Relaxed point defects in SnSrCa2Te4 (Fmm2)

Each is one defect in a periodic cell, named by the atoms that it adds and removes. Nearby atoms may have rearranged, and its site needn't be the most stable one. Unless it was free, the lattice is the bulk crystal's, which may come from another functional.

One interstitial H atom (Ca12HSn6Sr6Te24, charge +1), loosely relaxed in HSE06:
49
Lattice="-6.492 -4.5851 -9.179 6.492 -4.5851 -9.179 0 -9.1702 9.179" pbc="T T T"
Sr 0.018 -9.163 -13.758
Sn 0.016 -13.783 -13.671
Te 0.019 -11.439 -11.458
Ca -3.169 -6.872 -11.49
Ca 3.209 -6.867 -11.49
Te 0.02 -6.815 -11.51
Sr 0.02 -13.722 -9.179
Sn 0.016 -9.27 -9.192
Te -3.174 -9.157 -9.188
Te 3.211 -9.15 -9.195
Sn 0.022 -18.139 -8.832
Te -6.472 -6.764 -6.972
Te 0.019 -16.003 -6.853
Ca -3.218 -11.446 -6.888
Te 0.019 -11.401 -6.927
Ca 3.257 -11.442 -6.889
Ca -3.244 -6.861 -6.896
Te 0.021 -6.863 -6.884
Ca 3.283 -6.864 -6.895
Sn 0.014 -4.785 -4.759
Te -3.174 -13.738 -4.576
Te 3.213 -13.729 -4.584
Sr 0.019 -9.163 -4.579
Te 3.321 -9.154 -4.59
Te -3.282 -9.148 -4.598
Te -3.169 -4.584 -4.606
Te 3.207 -4.575 -4.615
Sn 0.019 -13.664 -4.442
Te 0.022 -2.421 -2.46
Te -6.474 -11.368 -2.357
Te 0.019 -11.473 -2.318
Ca -3.234 -11.435 -2.295
Ca 3.271 -11.439 -2.293
Ca -3.213 -6.865 -2.303
Ca 3.251 -6.861 -2.305
Te 0.019 -6.821 -2.347
H 0.012 -1.033 -1.381
Te -3.294 -13.726 0.004
Sr 0.021 -13.725 0.002
Te 3.333 -13.733 0.012
Te -3.174 -9.15 0.005
Te 3.213 -9.142 -0.003
Sr 0.018 -4.588 0.013
Sn 0.019 -9.132 0.069
Ca -3.193 -11.435 2.296
Te 0.016 -11.411 2.261
Ca 3.228 -11.433 2.294
Te 0.021 -6.871 2.272
Sr 0.02 -9.122 4.56

One interstitial H atom (Ca12HSn6Sr6Te24, atomic moments summing to 0.6 μB), loosely relaxed in HSE06:
49
Lattice="-6.492 -4.5851 -9.179 6.492 -4.5851 -9.179 0 -9.1702 9.179" pbc="T T T"
Sr 0.018 -9.15 -13.763
Sn 0.018 -13.758 -13.699
Te 0.023 -11.499 -11.53
Ca -3.218 -6.876 -11.493
Ca 3.255 -6.871 -11.493
Te 0.018 -6.822 -11.503
Sr 0.018 -13.728 -9.179
Te -3.175 -9.163 -9.195
Te 3.215 -9.157 -9.202
Sn 0.019 -9.181 -9.131
Sn 0.023 -18.158 -8.936
Te 0.019 -6.975 -7
Te -6.473 -6.762 -6.991
Ca -3.238 -11.447 -6.89
Te 0.018 -11.406 -6.922
Ca 3.273 -11.445 -6.89
Ca -3.23 -6.866 -6.91
Ca 3.268 -6.868 -6.91
Te 0.021 -15.864 -6.723
Te -3.18 -13.73 -4.568
Te 3.214 -13.724 -4.576
Te -3.28 -9.15 -4.607
Sr 0.019 -9.16 -4.592
Te 3.319 -9.157 -4.601
Sn 0.014 -4.688 -4.636
Te -3.176 -4.587 -4.614
Te 3.212 -4.58 -4.62
Sn 0.018 -13.727 -4.505
Te 0.016 -2.548 -2.566
Te -6.473 -11.365 -2.355
Ca -3.225 -11.427 -2.293
Ca 3.263 -11.429 -2.293
Ca -3.224 -6.87 -2.313
Ca 3.267 -6.866 -2.315
Te 0.021 -6.844 -2.34
Te 0.02 -11.393 -2.238
H 0.014 -0.957 -1.187
Te -3.3 -13.722 -0.004
Sr 0.022 -13.738 0.001
Te 3.343 -13.726 0.002
Te -3.176 -9.151 0.006
Sn 0.017 -9.176 0.043
Te 3.213 -9.144 -0.001
Sr 0.019 -4.592 -0.001
Ca -3.214 -11.431 2.303
Te 0.018 -11.416 2.261
Ca 3.253 -11.427 2.303
Te 0.018 -6.875 2.287
Sr 0.017 -9.144 4.588

One interstitial H atom (Ca12HSn6Sr6Te24, charge -1), relaxed in HSE06:
49
Lattice="-6.492 -4.5851 -9.179 6.492 -4.5851 -9.179 0 -9.1702 9.179" pbc="T T T"
Sr -0.052 -9.158 -13.754
Te -0.036 -11.454 -11.465
Te -0.085 -6.829 -11.49
Ca 3.152 -6.883 -11.421
Ca -3.421 -6.671 -11.432
Te -3.242 -9.126 -9.18
Te 3.349 -4.595 -9.177
Sr -0.029 -13.721 -9.136
Sn -0.041 -9.184 -9.147
Te 3.14 -9.197 -9.136
Sr 0.104 -4.571 -9.134
Te -3.12 -4.553 -8.946
Ca -3.281 -11.427 -6.893
Te -0.018 -11.403 -6.899
Te -0.014 -6.945 -6.91
Te 6.477 -6.894 -6.856
Ca 3.241 -6.848 -6.878
Te 0.024 -15.983 -6.811
Ca 3.239 -11.48 -6.838
Ca -3.272 -6.912 -6.807
Te -3.097 -13.752 -4.678
Sn 6.462 -9.07 -4.695
Sn 0.029 -13.848 -4.623
Sr -0.03 -9.179 -4.554
Te 3.27 -9.154 -4.58
Sn -0.048 -4.673 -4.596
Te 3.137 -4.548 -4.563
Te 3.245 -13.744 -4.522
Te -3.333 -9.203 -4.54
Te -3.24 -4.61 -4.538
Te -0.178 -2.569 -2.382
Ca -3.337 -11.613 -2.251
Te 6.388 -11.285 -2.327
Ca -3.291 -6.899 -2.259
Te -0.036 -6.876 -2.288
Ca 3.219 -6.85 -2.289
H -4.907 -13.855 -2.19
Ca 3.183 -11.456 -2.248
Te -0.053 -11.41 -2.207
Sn -6.09 -13.751 -0.612
Te -3.221 -9.2 0.029
Sn -0.035 -9.232 0.027
Te 3.154 -9.136 0.012
Sr -0.047 -4.641 0.077
Ca 3.278 -11.491 2.267
Te 0.023 -11.42 2.336
Ca -3.229 -11.423 2.398
Te -0.023 -6.901 2.394
Sr 0.107 -9.192 4.742

One interstitial H atom (Ca12HSn6Sr6Te24, charge -3), relaxed in HSE06:
49
Lattice="-6.492 -4.5851 -9.179 6.492 -4.5851 -9.179 0 -9.1702 9.179" pbc="T T T"
Sr 0.013 -9.181 -13.869
Te -0.026 -11.476 -11.499
Te -0.014 -6.884 -11.546
Ca 3.231 -6.819 -11.482
Ca -3.377 -6.794 -11.35
Sr -0.032 -13.772 -9.211
Te -3.165 -9.197 -9.203
Sn -0.003 -9.164 -9.182
Te 3.188 -9.138 -9.196
Sn -5.699 -5.188 -8.733
H -4.71 -4.887 -7.131
Te -0.068 -6.941 -7.03
Ca -3.423 -6.741 -7.038
Ca -3.305 -11.428 -6.903
Te -0.037 -11.41 -6.927
Ca 3.225 -11.443 -6.899
Ca 3.134 -6.824 -6.906
Te -0.104 -15.841 -6.726
Te 6.157 -7.123 -6.574
Te 3.124 -13.758 -4.658
Te -3.358 -9.097 -4.654
Sn -0.102 -13.773 -4.615
Te -3.273 -13.727 -4.647
Te 3.222 -9.196 -4.568
Sr -0.06 -9.094 -4.619
Sn -0.051 -4.541 -4.568
Te 3.165 -4.535 -4.579
Te -3.176 -4.6 -4.51
Sn 6.386 -9.316 -4.442
Te -0.079 -2.398 -2.548
Ca -3.268 -11.349 -2.423
Ca 3.264 -11.496 -2.296
Te 0.038 -11.278 -2.252
Ca -3.286 -6.868 -2.282
Ca 3.233 -6.856 -2.334
Te -0.021 -6.799 -2.285
Te -2.865 -13.511 -0.32
Sr 0.214 -13.735 -0.077
Te 3.408 -13.723 -0.016
Te -3.234 -9.163 0.002
Sn -0.02 -9.212 -0.03
Te 3.161 -9.142 -0.018
Sr 0.044 -4.369 0.025
Ca -3.456 -11.735 2.162
Te -0.06 -11.437 2.235
Ca 3.198 -11.471 2.261
Te -0.04 -6.778 2.3
Sr -0.075 -9.135 4.523
Te -0.008 -6.942 6.909

One interstitial H atom (Ca12HSn6Sr6Te24, charge -2, atomic moments summing to 0.4 μB), relaxed in HSE06:
49
Lattice="-6.492 -4.5851 -9.179 6.492 -4.5851 -9.179 0 -9.1702 9.179" pbc="T T T"
Te -0.011 -11.415 -16.072
Sr -0.073 -9.163 -13.739
Te -0.048 -11.519 -11.511
Te -0.063 -6.833 -11.477
Ca 3.193 -6.872 -11.433
Ca -3.45 -6.624 -11.38
Sr -0.037 -13.786 -9.168
Te 3.159 -9.194 -9.156
Te -3.23 -9.136 -9.186
Te 3.403 -4.585 -9.179
Sn -0.021 -9.157 -9.123
Sr 0.175 -4.585 -9.122
Te -2.985 -4.632 -8.877
Te 0.013 -7.029 -6.959
Ca 3.237 -11.48 -6.856
Ca -3.296 -11.429 -6.895
Te -0.022 -11.437 -6.916
Ca 3.265 -6.842 -6.885
Te 0.007 -15.954 -6.756
Ca -3.279 -6.947 -6.789
Te -3.119 -13.751 -4.687
Sn 6.402 -9.069 -4.658
Sn -0.004 -13.835 -4.605
Sr -0.062 -9.207 -4.551
Te 3.234 -9.15 -4.597
Sn -0.102 -4.653 -4.565
Te 3.123 -4.552 -4.563
Te 3.226 -13.748 -4.548
Te -3.361 -9.226 -4.53
Te -3.267 -4.614 -4.529
Te 6.313 -11.232 -2.457
Te -0.125 -2.554 -2.464
Ca 3.171 -11.46 -2.267
Ca -3.306 -6.918 -2.269
Te -0.045 -6.879 -2.287
Ca 3.212 -6.852 -2.301
Ca -3.452 -11.701 -2.179
Te -0.072 -11.415 -2.183
H -4.802 -13.728 -2.119
Sn -5.902 -13.654 -0.454
Te -3.237 -9.219 0.024
Sn -0.04 -9.233 0.025
Te 3.145 -9.143 0.005
Sr -0.032 -4.58 0.052
Ca 3.27 -11.495 2.279
Te 0.02 -11.412 2.325
Te -0.034 -6.89 2.338
Ca -3.245 -11.447 2.375
Sr 0.08 -9.164 4.717
